Relaxed point defects in Mg2C (Fm-3m)

Each is one defect in a periodic cell, named by the atoms that it adds and removes. Nearby atoms may have rearranged, and its site needn't be the most stable one. Unless it was free, the lattice is the bulk crystal's, which may come from another functional.

One C vacancy (C19Mg40, charge +3, atomic moments summing to 0.4 μB), relaxed in r2SCAN:
59
Lattice="-2.7109 5.4218 8.1328 8.1328 5.4218 2.7109 -8.1328 5.4218 -2.7109" pbc="T T T"
Mg -6.661 6.882 -1.24
C -2.703 2.693 -0.015
C -5.421 5.421 -0.018
C -2.704 8.153 -0.014
Mg -4.071 4.056 1.323
Mg -1.37 4.096 1.307
Mg -1.368 6.748 1.306
Mg -4.07 6.791 1.324
Mg 1.306 4.097 1.366
Mg 3.999 4.072 1.388
Mg 1.309 6.749 1.366
Mg -6.773 6.764 1.418
Mg 4 6.77 1.388
Mg -4.132 9.501 1.358
Mg -1.474 9.384 1.472
Mg 1.473 9.384 1.471
C -0.014 2.691 2.7
C -2.724 5.423 2.662
C 2.663 5.422 2.721
C -5.423 8.133 2.709
C -0.012 8.151 2.701
C -2.696 10.848 2.711
Mg -9.371 9.382 3.947
Mg -1.39 4.075 3.998
Mg -4.073 6.768 3.999
Mg -1.392 6.773 3.997
Mg 1.326 4.052 4.068
Mg 1.324 6.787 4.068
Mg 4 6.768 4.07
Mg -6.713 9.5 4.059
Mg -4.037 9.478 4.061
Mg -1.321 9.496 4.131
Mg 1.36 9.497 4.129
Mg -4.038 12.213 4.061
Mg -1.322 12.194 4.13
Mg 6.658 6.883 4.181
C -0.017 5.418 5.418
C -2.7 8.116 5.427
C 2.71 8.133 5.42
C -5.376 10.844 5.408
C -2.699 13.575 5.429
C 0.011 10.844 5.466
Mg -4.185 6.884 6.657
Mg -1.239 6.881 6.657
Mg -6.712 9.494 6.741
Mg 4.061 9.5 6.711
Mg -6.712 12.192 6.74
Mg 1.42 6.767 6.771
Mg -4.021 9.519 6.762
Mg -1.343 9.517 6.823
Mg 1.359 9.477 6.804
Mg -4.02 12.172 6.762
Mg -1.343 12.169 6.822
Mg 1.357 12.212 6.805
C -0.009 8.113 8.142
C -2.712 10.844 8.131
C 2.708 10.846 8.147
C -0.01 13.573 8.144
Mg 3.948 9.386 9.369

One interstitial C atom (C21Mg40, charge +2), loosely relaxed in r2SCAN:
61
Lattice="-2.7109 5.4218 8.1328 8.1328 5.4218 2.7109 -8.1328 5.4218 -2.7109" pbc="T T T"
C -7.664 5.345 -2.257
Mg -6.541 6.862 -1.126
C -2.686 2.693 -0.007
C 0.015 5.417 0.015
C -2.679 8.145 -0.007
C -5.324 5.416 0.077
Mg -4.058 4.06 1.317
Mg -4.057 6.774 1.317
Mg -1.371 4.083 1.37
Mg 1.295 4.075 1.357
Mg 3.962 4.059 1.412
Mg -1.374 6.742 1.365
Mg 1.293 6.742 1.359
Mg 3.954 6.757 1.409
Mg -1.371 9.393 1.413
Mg -4.06 9.491 1.39
Mg -6.761 6.757 1.479
Mg 1.611 9.364 1.603
C 0.021 2.688 2.719
C -2.685 5.414 2.705
C 2.684 5.409 2.737
C -5.404 8.136 2.725
C 0.021 8.129 2.729
C -2.662 10.839 2.696
Mg -4.046 6.762 3.963
Mg -9.422 9.391 4.048
Mg 1.37 4.049 4.07
Mg -1.347 4.065 4.08
Mg -1.349 6.763 4.072
Mg 1.368 6.771 4.071
Mg 4.064 6.764 4.101
Mg 6.747 6.857 4.113
Mg -6.743 9.487 4.058
Mg -4.044 9.479 4.09
Mg -1.33 9.489 4.088
Mg -4.044 12.197 4.092
Mg -1.327 12.186 4.084
Mg 1.367 9.485 4.201
C -2.697 8.122 5.434
C 2.728 8.114 5.437
C -5.36 10.837 5.424
C -2.696 13.561 5.443
C -0.013 5.412 5.464
C 0.008 10.834 5.458
Mg -4.285 6.89 6.56
Mg -1.301 6.857 6.744
Mg -6.628 9.483 6.749
Mg 4.087 9.489 6.682
Mg 1.387 6.76 6.775
Mg -3.968 9.514 6.804
Mg -1.304 9.506 6.798
Mg 1.381 9.476 6.846
Mg -6.64 12.181 6.752
Mg -3.975 12.182 6.803
Mg -1.306 12.162 6.794
Mg 1.38 12.191 6.84
C 2.647 10.836 8.084
C 0.002 8.104 8.167
C 0.01 13.556 8.168
Mg 3.864 9.392 9.285
C 4.984 10.902 10.422

One interstitial C atom (C21Mg40, charge -2), loosely relaxed in r2SCAN:
61
Lattice="-2.7109 5.4218 8.1328 8.1328 5.4218 2.7109 -8.1328 5.4218 -2.7109" pbc="T T T"
Mg -6.735 6.605 -1.292
Mg -4.035 6.771 -1.339
C -2.771 2.796 0.004
C 0.016 5.412 0.015
C -2.67 8.155 0.015
C -5.345 5.411 0.092
C 0.427 10.402 0.386
Mg 1.347 3.925 1.348
Mg -3.987 9.51 1.347
Mg -4.065 4.086 1.357
Mg -1.362 4.077 1.395
Mg 4.073 4.07 1.37
Mg 1.342 6.629 1.369
Mg -6.761 6.759 1.385
Mg -4.047 6.784 1.352
Mg -1.342 6.778 1.393
Mg 4.018 6.758 1.384
Mg -1.221 9.472 1.396
Mg 1.548 9.252 1.545
C 0.008 2.685 2.716
C -2.678 5.424 2.736
C 2.721 5.383 2.725
C -5.393 8.134 2.708
C -2.695 10.861 2.691
C 0.038 8.026 2.804
Mg -4.025 6.775 4.012
Mg 6.72 6.831 3.963
Mg -1.339 12.178 4.007
Mg 1.399 4.049 4.068
Mg -1.329 6.754 4.098
Mg 1.365 6.752 4.102
Mg 4.058 6.791 4.087
Mg -6.733 9.447 4.078
Mg -4.037 9.507 4.061
Mg -1.345 9.485 4.063
Mg -4.075 12.208 4.095
Mg -1.338 4.061 4.152
Mg -9.394 9.429 4.196
Mg 1.349 9.484 4.151
C -2.715 8.223 5.361
C 0 10.829 5.424
C -5.396 10.868 5.437
C -2.684 13.564 5.446
C 0.02 5.386 5.468
C 2.717 8.114 5.456
Mg -4.224 6.99 6.616
Mg 1.306 6.728 6.817
Mg -1.456 6.786 6.764
Mg -6.697 9.503 6.774
Mg -1.333 9.48 6.769
Mg 1.37 9.457 6.807
Mg 4.085 9.5 6.774
Mg -4.02 9.613 6.793
Mg -1.317 12.178 6.768
Mg 1.386 12.153 6.807
Mg -4.021 12.318 6.814
C -3.1 5.847 7.779
C -0.003 8.096 8.146
C 2.67 10.834 8.068
C 0.091 13.454 8.153
Mg 4.064 9.641 9.453

One interstitial C atom (C21Mg40, charge -4), relaxed in r2SCAN:
61
Lattice="-2.7109 5.4218 8.1328 8.1328 5.4218 2.7109 -8.1328 5.4218 -2.7109" pbc="T T T"
Mg -4.089 4.05 -1.353
Mg -6.768 6.79 -1.355
Mg -4.062 6.778 -1.347
C -2.711 2.71 -0.001
C -5.419 5.434 0.013
C -2.711 8.132 -0.001
Mg -1.361 6.783 1.343
Mg -1.359 9.488 1.346
Mg 1.346 9.474 1.35
Mg -4.057 4.062 1.351
Mg -1.333 4.056 1.353
Mg 1.363 4.053 1.356
Mg 4.07 4.061 1.366
Mg -4.066 6.789 1.376
Mg 1.347 6.788 1.354
Mg 4.044 6.787 1.356
Mg -6.838 6.862 1.424
Mg -4.063 9.473 1.377
C 0.015 2.713 2.439
C -2.696 5.409 2.705
C 2.716 5.409 2.726
C -8.133 8.131 2.709
C -5.151 8.133 2.724
C -0.047 8.135 2.659
C -2.695 10.857 2.707
Mg -9.431 9.41 3.991
Mg -6.85 9.408 4.005
Mg -1.284 3.98 4.122
Mg 1.296 3.996 4.136
Mg -4.067 6.791 4.072
Mg -1.349 6.779 4.068
Mg 1.352 6.79 4.071
Mg 4.078 6.779 4.062
Mg 6.8 6.794 4.062
Mg -4.07 9.477 4.074
Mg -1.351 9.474 4.071
Mg 1.35 9.486 4.07
Mg -4.064 12.213 4.056
Mg -1.285 12.268 4.128
C 0.002 5.65 5.419
C 2.762 8.134 5.374
C -0.002 10.613 5.422
C -5.438 10.829 5.425
C -2.982 13.554 5.407
C -2.762 8.13 5.467
Mg -1.293 12.276 6.707
Mg 1.287 12.275 6.716
Mg -4.076 6.779 6.78
Mg -1.35 6.785 6.77
Mg 1.351 6.783 6.772
Mg -4.078 9.484 6.78
Mg -1.354 9.48 6.772
Mg 1.348 9.478 6.771
Mg 4.067 9.477 6.769
Mg -4.067 12.212 6.754
C -2.716 10.856 8.116
C 2.695 10.855 8.135
C 0.047 8.129 8.183
C -0.015 13.55 8.403
Mg 4.063 9.474 9.466
C 5.418 10.831 10.827

One interstitial C atom (C21Mg40, charge -1, atomic moments summing to 0.5 μB), loosely relaxed in r2SCAN:
61
Lattice="-2.7109 5.4218 8.1328 8.1328 5.4218 2.7109 -8.1328 5.4218 -2.7109" pbc="T T T"
Mg -6.787 6.602 -1.34
Mg -4.065 6.768 -1.341
C -2.766 2.802 0.011
C 0.017 5.413 0.013
C -2.678 8.156 0.018
C -5.374 5.408 0.071
C 0.386 10.323 0.289
Mg -4.009 9.505 1.346
Mg 1.362 3.913 1.369
Mg -4.063 4.086 1.366
Mg -1.35 4.103 1.374
Mg 4.1 4.059 1.37
Mg 1.34 6.612 1.38
Mg -6.754 6.765 1.373
Mg -4.047 6.788 1.356
Mg -1.342 6.78 1.368
Mg 4.021 6.755 1.38
Mg -1.263 9.446 1.421
Mg 1.547 9.233 1.519
C 0.004 2.672 2.722
C -2.68 5.426 2.732
C 2.72 5.383 2.731
C -5.392 8.144 2.708
C -2.679 10.859 2.692
C 0.035 8.052 2.789
Mg -4.037 6.768 4.013
Mg 6.677 6.889 4.027
Mg 1.379 4.049 4.079
Mg -1.346 4.062 4.112
Mg -1.338 6.767 4.066
Mg 1.347 6.758 4.105
Mg 4.033 6.792 4.079
Mg -9.354 9.36 4.134
Mg -6.709 9.457 4.083
Mg -4.024 9.491 4.057
Mg -1.337 9.485 4.098
Mg 1.36 9.481 4.147
Mg -4.055 12.199 4.083
Mg -1.329 12.19 4.051
C -2.711 8.197 5.372
C 0.005 10.824 5.431
C -5.397 10.867 5.43
C -2.681 13.578 5.439
C 0.004 5.39 5.472
C 2.717 8.106 5.452
Mg -4.224 7.016 6.641
Mg -1.412 6.803 6.741
Mg 1.334 6.747 6.815
Mg -6.697 9.494 6.782
Mg -1.333 9.467 6.793
Mg 1.372 9.462 6.805
Mg 4.077 9.484 6.789
Mg -4.017 9.635 6.78
Mg -1.326 12.148 6.786
Mg 1.388 12.166 6.796
Mg -4.039 12.336 6.791
C -3.063 5.927 7.872
C 0.002 8.093 8.144
C 2.697 10.842 8.091
C 0.089 13.448 8.151
Mg 4.109 9.647 9.502

One interstitial C atom (C21Mg40, charge -3, atomic moments summing to 0.6 μB), loosely relaxed in r2SCAN:
61
Lattice="-2.7109 5.4218 8.1328 8.1328 5.4218 2.7109 -8.1328 5.4218 -2.7109" pbc="T T T"
Mg -6.769 6.784 -1.37
Mg -4.064 6.776 -1.351
Mg -4.095 4.054 -1.332
C -2.711 2.71 -0.001
C -5.426 5.438 0.029
C -2.711 8.132 -0.001
Mg -1.328 4.058 1.331
Mg 1.363 4.058 1.343
Mg -1.359 6.781 1.346
Mg -4.051 4.062 1.362
Mg 4.07 4.064 1.361
Mg -6.848 6.837 1.398
Mg -4.079 6.78 1.367
Mg 1.349 6.783 1.368
Mg 4.039 6.785 1.376
Mg -4.079 9.481 1.366
Mg -1.359 9.489 1.35
Mg 1.346 9.479 1.365
C 0.012 2.713 2.441
C -2.695 5.42 2.712
C 2.709 5.405 2.74
C -8.133 8.132 2.71
C -5.277 8.132 2.714
C -0.041 8.135 2.66
C -2.695 10.845 2.713
Mg 6.805 6.79 4.042
Mg -9.418 9.435 4.017
Mg -6.865 9.434 4.028
Mg -1.268 4.014 4.101
Mg 1.283 4.018 4.113
Mg -4.085 6.781 4.071
Mg -1.351 6.797 4.072
Mg 1.347 6.801 4.079
Mg 4.082 6.778 4.072
Mg -4.086 9.486 4.071
Mg -1.351 9.463 4.074
Mg 1.347 9.474 4.078
Mg -4.046 12.203 4.058
Mg -1.268 12.244 4.107
C 0 5.658 5.419
C -2.778 8.131 5.441
C 2.778 8.133 5.4
C -0.001 10.606 5.423
C -5.438 10.841 5.418
C -2.857 13.554 5.417
Mg 1.268 12.243 6.736
Mg -1.284 12.254 6.733
Mg -4.08 6.779 6.77
Mg -1.346 6.797 6.761
Mg 1.352 6.795 6.769
Mg -4.083 9.484 6.769
Mg -1.349 9.47 6.764
Mg 1.349 9.461 6.768
Mg 4.084 9.486 6.772
Mg -4.054 12.203 6.763
C 2.695 10.844 8.129
C -2.71 10.859 8.102
C 0.041 8.129 8.181
C -0.012 13.552 8.4
Mg 4.079 9.483 9.475
C 5.425 10.828 10.812

C in place of one Mg atom (C21Mg39, charge +2), loosely relaxed in r2SCAN:
60
Lattice="-2.7109 5.4218 8.1328 8.1328 5.4218 2.7109 -8.1328 5.4218 -2.7109" pbc="T T T"
C -6.778 6.81 -0.314
C -5.841 5.85 -0.103
C -2.689 2.724 -0.001
C -2.753 8.094 -0.035
Mg 1.48 3.98 1.202
Mg -1.387 4.133 1.186
Mg -4.041 6.813 1.265
Mg 1.37 6.804 1.278
Mg -1.374 9.412 1.258
Mg -4.028 9.47 1.312
Mg 1.274 9.636 1.261
Mg -3.98 3.899 1.443
Mg -1.325 6.761 1.543
Mg 4.085 6.766 1.513
Mg -6.792 6.773 1.809
C 0.402 2.341 2.553
C -2.734 5.352 2.64
C 2.741 5.389 2.677
C -5.39 8.144 2.723
C 0.015 8.154 2.698
C -2.703 10.83 2.682
Mg 6.915 6.651 3.94
Mg 1.406 6.755 3.922
Mg 1.472 4.078 4.024
Mg -4.01 6.8 3.967
Mg -9.513 9.537 3.997
Mg -4.119 9.512 4.039
Mg -1.44 9.456 3.953
Mg -6.812 9.556 3.995
Mg -1.446 4.174 4.086
Mg 1.222 9.443 4.072
Mg -1.427 12.103 4.05
Mg -4.125 12.231 4.146
Mg 4.122 6.708 4.159
Mg -1.267 6.851 4.434
C 0.061 5.326 5.296
C 2.705 8.164 5.341
C -2.682 13.551 5.336
C -2.746 8.169 5.38
C -0.046 10.845 5.407
C -5.478 10.862 5.405
Mg -4.01 6.679 6.623
Mg 1.258 6.871 6.603
Mg -6.658 9.428 6.633
Mg -1.292 9.441 6.644
Mg -6.95 12.312 6.6
Mg -3.984 9.423 6.71
Mg 1.376 9.589 6.734
Mg -1.382 12.195 6.725
Mg 4.036 9.508 6.766
Mg -4.19 12.097 6.905
Mg 1.408 12.292 7.051
Mg -1.414 6.822 7.511
C 0.116 8.269 7.977
C -2.699 10.809 8.132
C 2.732 10.849 8.099
C 0.004 13.628 8.169
Mg 4.067 9.396 9.42
Mg 1.404 9.527 9.421
C 5.294 10.701 10.722

C in place of one Mg atom (C21Mg39, charge -2, atomic moments summing to 0.9 μB), loosely relaxed in r2SCAN:
60
Lattice="-2.7109 5.4218 8.1328 8.1328 5.4218 2.7109 -8.1328 5.4218 -2.7109" pbc="T T T"
Mg -4.428 6.778 -1.446
Mg -7.796 6.727 -1.225
C -2.712 2.747 -0.128
C -5.116 5.037 -0.063
C -6.139 5.972 -0.054
C -2.838 8.109 -0.007
Mg 1.238 6.714 1.24
Mg -4.037 3.858 1.346
Mg -1.369 3.98 1.339
Mg 1.354 9.476 1.292
Mg 1.373 3.921 1.358
Mg -4.207 6.704 1.38
Mg -1.485 6.791 1.361
Mg 3.967 6.773 1.363
Mg -4.207 9.438 1.369
Mg -1.406 9.619 1.352
Mg -7.023 7.16 1.468
C 2.69 5.421 2.644
C -2.8 5.437 2.706
C 0.015 8.184 2.692
C -0.122 2.968 2.82
C -5.471 8.139 2.758
C -2.8 10.728 2.794
Mg -1.523 12.277 3.842
Mg 1.766 7.067 3.866
Mg 1.171 4.412 3.981
Mg 4.835 6.639 3.951
Mg -9.544 9.458 4.028
Mg -6.849 9.522 3.98
Mg -4.197 12.187 3.977
Mg -1.497 4.159 4.056
Mg -4.005 6.773 4.137
Mg -1.174 6.854 4.136
Mg -4.142 9.467 4.082
Mg -1.426 9.538 4.081
Mg 1.271 9.718 4.068
C -5.517 10.852 5.34
C -2.71 8.143 5.442
C -0.071 10.91 5.416
C -2.821 13.554 5.36
C -0.093 5.44 5.476
C 2.649 8.25 5.456
Mg -6.664 9.404 6.638
Mg -1.468 12.192 6.632
Mg 1.258 6.838 6.652
Mg -4.282 12.17 6.74
Mg -4.024 9.463 6.775
Mg -1.371 9.491 6.774
Mg 1.302 9.542 6.775
Mg 3.967 9.51 6.756
Mg 1.339 12.224 6.812
Mg -4.119 6.733 6.937
Mg -1.4 6.756 6.894
C -0.017 8.216 8.033
C -2.75 16.133 8.023
C -2.795 10.847 8.083
C 2.663 10.854 8.147
C -0.053 13.538 8.077
Mg 4.029 9.448 9.456
Mg 1.351 9.487 9.482

C in place of one Mg atom (C21Mg39, charge -4), loosely relaxed in r2SCAN:
60
Lattice="-2.7109 5.4218 8.1328 8.1328 5.4218 2.7109 -8.1328 5.4218 -2.7109" pbc="T T T"
C -7.374 5.866 -1.935
Mg -5.202 6.472 -1.626
Mg -3.895 4.061 -1.25
C -2.573 2.751 0.043
C -0.027 5.428 0.051
C -2.689 8.213 0.14
C -5.246 5.2 0.181
Mg -7.075 6.457 0.26
Mg -4.219 6.821 1.234
Mg 1.339 3.712 1.331
Mg -1.275 9.618 1.338
Mg -1.115 1.498 1.362
Mg 4.066 3.868 1.45
Mg 1.294 6.597 1.444
Mg -4.003 9.518 1.438
Mg -3.965 4.067 1.468
Mg -1.31 4.215 1.464
Mg -1.424 6.917 1.476
Mg 1.527 9.384 1.523
C 2.765 5.4 2.729
C -2.646 10.886 2.732
C -0.12 2.891 2.842
C -2.668 5.491 2.807
C 0.055 8.102 2.785
C -5.323 8.257 2.791
Mg -4.077 6.804 4.015
Mg 4.238 6.781 3.982
Mg -1.282 9.572 4.028
Mg 1.409 3.887 4.093
Mg 1.461 6.698 4.143
Mg -4.022 9.505 4.145
Mg -6.748 9.599 4.138
Mg -3.992 12.209 4.084
Mg -1.314 12.308 4.142
Mg -1.332 4.179 4.169
Mg -1.304 6.849 4.23
Mg 1.451 9.469 4.206
Mg -9.471 9.571 4.167
C -5.393 10.817 5.416
C -0.022 10.855 5.371
C -2.715 13.593 5.425
C 0.037 5.48 5.526
C 2.807 8.121 5.462
C -2.667 8.195 5.482
Mg 1.257 12.347 6.334
Mg -4.144 6.764 6.722
Mg -1.26 9.579 6.742
Mg 1.435 6.912 6.841
Mg 4.114 9.512 6.832
Mg -3.934 9.485 6.861
Mg 1.408 9.664 6.867
Mg -4.525 12.165 6.886
Mg -1.579 12.295 6.877
Mg -1.355 6.874 7.005
C 0.108 8.315 8.002
C 2.764 10.853 8.102
C -0.02 13.537 8.12
Mg 1.272 12.078 9.249
Mg 4.074 9.431 9.491
C 5.217 10.752 10.628

C in place of one Mg atom (C21Mg39, charge -6), loosely relaxed in r2SCAN:
60
Lattice="-2.7109 5.4218 8.1328 8.1328 5.4218 2.7109 -8.1328 5.4218 -2.7109" pbc="T T T"
C -6.756 6.771 -1.351
Mg -4.013 4.113 -1.256
Mg -4.666 6.826 -1.296
C -2.607 2.666 -0.042
C -0.083 5.448 0.003
C -2.823 8.087 0.032
C -5.17 5.132 0.254
Mg -6.827 6.729 0.741
Mg -0.714 1.4 1.304
Mg -4.156 9.386 1.307
Mg -1.418 9.533 1.261
Mg 1.361 3.491 1.359
Mg -3.965 3.888 1.432
Mg -1.307 4.117 1.437
Mg -4.109 6.639 1.38
Mg 1.356 6.773 1.352
Mg 1.357 10.049 1.358
Mg -1.381 6.822 1.53
C 2.791 5.444 2.702
C -5.41 8.189 2.718
C -2.722 10.782 2.725
C -2.724 5.467 2.8
C 0.008 8.106 2.793
C -0.249 2.994 2.959
Mg 4.391 6.651 3.967
Mg 1.442 9.431 4.02
Mg -1.314 9.588 3.983
Mg -1.375 12.332 4.019
Mg 1.256 4.019 4.128
Mg 1.534 6.731 4.091
Mg -4.061 6.809 4.071
Mg -9.58 9.428 4.115
Mg -4.068 9.49 4.063
Mg -4.066 12.166 4.066
Mg -1.432 4.239 4.16
Mg -6.822 9.586 4.151
Mg -1.253 6.904 4.389
C -0.033 10.888 5.312
C 2.803 8.087 5.439
C -2.726 8.196 5.411
C -5.419 10.789 5.413
C -2.798 13.506 5.413
C 0.036 5.466 5.526
Mg 1.264 12.317 6.467
Mg -1.262 9.441 6.724
Mg 1.427 9.656 6.673
Mg -1.524 12.146 6.749
Mg -4.018 6.649 6.762
Mg 1.375 6.909 6.818
Mg -3.989 9.395 6.812
Mg 4.069 9.487 6.778
Mg -4.374 12.081 6.877
Mg -1.294 6.725 7.404
C 0.244 8.417 7.882
C 2.723 10.888 8.042
C -0.007 13.531 8.053
Mg 1.383 12.25 9.316
Mg 3.965 9.321 9.414
Mg 1.303 9.55 9.396
C 5.172 10.56 10.602

C in place of one Mg atom (C21Mg39, charge -1, atomic moments summing to 0.3 μB), loosely relaxed in r2SCAN:
60
Lattice="-2.7109 5.4218 8.1328 8.1328 5.4218 2.7109 -8.1328 5.4218 -2.7109" pbc="T T T"
Mg -7.903 6.694 -1.203
C -2.719 2.759 -0.127
C -5.147 5.063 -0.054
C -6.116 5.947 -0.096
C -2.834 8.118 -0.012
Mg 1.265 6.65 1.241
Mg -1.364 3.981 1.334
Mg 1.28 9.4 1.267
Mg -1.454 9.596 1.349
Mg -4.021 3.874 1.352
Mg 1.388 3.86 1.355
Mg 4.06 4.098 1.353
Mg -4.133 6.788 1.407
Mg -1.448 6.786 1.36
Mg 3.972 6.781 1.37
Mg -4.242 9.491 1.375
Mg -7.027 7.16 1.47
C 2.683 5.41 2.635
C -2.809 5.433 2.68
C -5.473 8.14 2.742
C 0.011 8.164 2.693
C -0.126 2.952 2.82
C -2.816 10.734 2.804
Mg 1.795 7.041 3.856
Mg -1.538 12.283 3.87
Mg -1.508 4.162 4.047
Mg 1.15 4.408 3.97
Mg 4.862 6.66 3.966
Mg -9.551 9.47 4.011
Mg -6.865 9.534 3.972
Mg -4.214 12.191 3.976
Mg -4.159 9.462 4.087
Mg -1.459 9.543 4.081
Mg 1.212 9.627 4.083
Mg -3.989 6.767 4.151
Mg -1.162 6.871 4.157
C -2.711 8.147 5.449
C 2.643 8.271 5.433
C -5.534 10.862 5.359
C -0.052 10.923 5.391
C -2.819 13.551 5.366
C -0.103 5.439 5.47
Mg 1.238 6.85 6.628
Mg -6.664 9.396 6.627
Mg -1.44 12.197 6.644
Mg -4.222 12.166 6.743
Mg -7.008 12.26 6.662
Mg -4.02 9.462 6.778
Mg -1.362 9.493 6.777
Mg 3.969 9.51 6.754
Mg 1.313 9.557 6.785
Mg 1.362 12.238 6.814
Mg -4.124 6.734 6.931
Mg -1.404 6.756 6.926
C 0.004 8.21 8.031
C -2.76 16.123 8.039
C -2.782 10.839 8.077
C 2.67 10.862 8.148
C -0.05 13.554 8.09
Mg 4.023 9.446 9.454

C in place of one Mg atom (C21Mg39, charge -3, atomic moments summing to 0.5 μB), loosely relaxed in r2SCAN:
60
Lattice="-2.7109 5.4218 8.1328 8.1328 5.4218 2.7109 -8.1328 5.4218 -2.7109" pbc="T T T"
Mg -4.487 6.779 -1.412
Mg -7.82 6.687 -1.182
C -2.705 2.729 -0.134
C -5.121 5.012 -0.066
C -6.124 6.02 -0.048
C -2.827 8.133 -0.008
Mg 1.229 6.699 1.236
Mg -4.056 3.847 1.324
Mg -1.378 3.987 1.342
Mg -4.234 6.67 1.337
Mg 1.384 9.48 1.327
Mg 1.384 3.874 1.373
Mg -1.503 6.794 1.368
Mg 3.964 6.784 1.357
Mg -7.001 7.192 1.448
Mg -4.209 9.416 1.363
Mg -1.387 9.622 1.359
C 2.689 5.424 2.64
C -2.805 5.437 2.713
C 0.001 8.163 2.691
C -0.132 2.986 2.826
C -5.461 8.127 2.774
C -2.796 10.727 2.796
Mg 1.786 7.121 3.843
Mg -1.499 12.264 3.844
Mg 4.84 6.631 3.95
Mg 1.161 4.454 3.979
Mg -9.539 9.456 4.042
Mg -6.843 9.512 3.986
Mg 1.27 9.781 4.017
Mg -4.185 12.189 3.978
Mg -1.506 4.157 4.067
Mg -4.009 6.78 4.119
Mg -1.172 6.849 4.149
Mg -4.139 9.468 4.08
Mg -1.414 9.536 4.078
C -5.508 10.846 5.331
C -2.705 8.15 5.442
C -0.076 10.908 5.427
C -2.819 13.543 5.362
C -0.096 5.437 5.492
C 2.661 8.247 5.469
Mg -1.479 12.192 6.635
Mg 1.274 6.829 6.661
Mg -6.662 9.423 6.656
Mg 1.3 9.535 6.748
Mg -4.312 12.162 6.748
Mg -4.025 9.458 6.775
Mg -1.368 9.495 6.785
Mg 3.969 9.51 6.753
Mg 1.326 12.215 6.805
Mg -4.113 6.727 6.925
Mg -1.393 6.758 6.91
C -0.007 8.214 8.019
C -2.745 16.134 8.015
C -2.808 10.845 8.082
C 2.663 10.855 8.138
C -0.058 13.54 8.069
Mg 4.038 9.444 9.453
Mg 1.359 9.491 9.464

Mg in place of one C atom (C19Mg41, charge -2), loosely relaxed in r2SCAN:
60
Lattice="-2.7109 5.4218 8.1328 8.1328 5.4218 2.7109 -8.1328 5.4218 -2.7109" pbc="T T T"
Mg -4.062 4.074 -1.354
Mg -4.063 6.768 -1.353
Mg -6.708 6.854 -1.249
C -2.802 2.78 -0.002
C -0.014 5.424 -0.001
C -2.798 8.061 -0.003
C -5.395 5.424 0.083
Mg -4.094 4.081 1.333
Mg -1.376 4.072 1.342
Mg 4.033 4.074 1.347
Mg -4.09 6.768 1.333
Mg -1.374 6.764 1.344
Mg 4.037 6.77 1.348
Mg -4.123 9.486 1.34
Mg 1.333 4.077 1.358
Mg -6.804 6.784 1.396
Mg 1.334 6.77 1.36
Mg -1.476 9.409 1.44
Mg 1.426 9.417 1.462
C -2.703 5.423 2.708
C 2.697 5.422 2.688
Mg 8.116 5.423 2.71
C -5.434 8.132 2.707
C -0.014 2.781 2.784
C -0.014 8.06 2.781
C -2.812 10.845 2.753
Mg -1.367 4.074 4.047
Mg -4.067 6.785 4.017
Mg -1.365 6.772 4.047
Mg 4.004 6.787 4.049
Mg -9.386 9.42 3.977
Mg 1.325 4.075 4.079
Mg 1.322 6.767 4.076
Mg -6.743 9.483 4.078
Mg -4.062 9.5 4.052
Mg -1.376 9.499 4.083
Mg 1.326 9.482 4.11
Mg -4.062 12.192 4.051
Mg -1.371 12.197 4.081
Mg 6.649 6.848 4.152
C -2.726 8.21 5.348
C -2.726 13.488 5.345
C 0.072 5.423 5.375
C 2.696 8.136 5.421
C -5.434 10.846 5.44
C -0.037 10.845 5.419
Mg -4.161 6.855 6.664
Mg -1.259 6.857 6.69
Mg 4.066 9.484 6.731
Mg 1.387 6.782 6.787
Mg -4.071 9.501 6.769
Mg -1.365 9.502 6.788
Mg 1.35 9.501 6.793
Mg -4.073 12.194 6.773
Mg -1.365 12.195 6.786
Mg 1.352 12.189 6.792
C 2.654 10.844 8.044
C 0.058 8.205 8.13
C 0.064 13.489 8.13
Mg 3.968 9.416 9.374

Mg in place of one C atom (C19Mg41, charge +1, atomic moments summing to 0.3 μB), loosely relaxed in r2SCAN:
60
Lattice="-2.7109 5.4218 8.1328 8.1328 5.4218 2.7109 -8.1328 5.4218 -2.7109" pbc="T T T"
Mg -6.627 6.912 -1.213
C -2.753 2.741 -0.009
C -5.396 5.418 0.039
C -2.759 8.091 -0.008
Mg -4.083 4.066 1.324
Mg -1.376 4.096 1.301
Mg -1.38 6.737 1.312
Mg -4.083 6.77 1.314
Mg -4.14 9.492 1.346
Mg 1.314 4.104 1.373
Mg 4.003 4.076 1.374
Mg 1.313 6.749 1.377
Mg -6.784 6.767 1.424
Mg 4.01 6.766 1.37
Mg -1.517 9.355 1.498
Mg 1.5 9.361 1.513
C -0.011 2.736 2.741
C -2.709 5.422 2.675
C 2.678 5.422 2.706
C -5.424 8.136 2.706
C -0.007 8.104 2.746
C -2.757 10.85 2.743
Mg -9.331 9.363 3.907
Mg -1.371 4.075 3.987
Mg -4.064 6.779 3.979
Mg -1.37 6.774 4
Mg 1.322 4.056 4.072
Mg 1.323 6.777 4.071
Mg 3.995 6.764 4.058
Mg -6.708 9.506 4.07
Mg -4.035 9.491 4.057
Mg -1.343 9.495 4.129
Mg -4.035 12.211 4.057
Mg -1.341 12.195 4.141
Mg 6.618 6.904 4.22
Mg 1.35 9.489 4.15
C 0.044 5.418 5.385
C 2.711 8.133 5.422
C -2.705 8.165 5.383
C -5.391 10.846 5.422
C -2.703 13.532 5.387
C -0.004 10.847 5.453
Mg -4.213 6.908 6.616
Mg -1.196 6.912 6.63
Mg 4.071 9.5 6.703
Mg 1.427 6.778 6.782
Mg -6.723 9.501 6.757
Mg -4.026 9.52 6.75
Mg -1.333 9.53 6.817
Mg 1.37 9.499 6.814
Mg -6.717 12.191 6.755
Mg -4.028 12.165 6.756
Mg -1.338 12.171 6.827
Mg 1.37 12.204 6.803
Mg -2.712 5.422 8.13
C 0.046 8.178 8.136
C -2.712 10.845 8.13
C 2.683 10.851 8.089
C 0.039 13.528 8.137
Mg 3.912 9.357 9.34
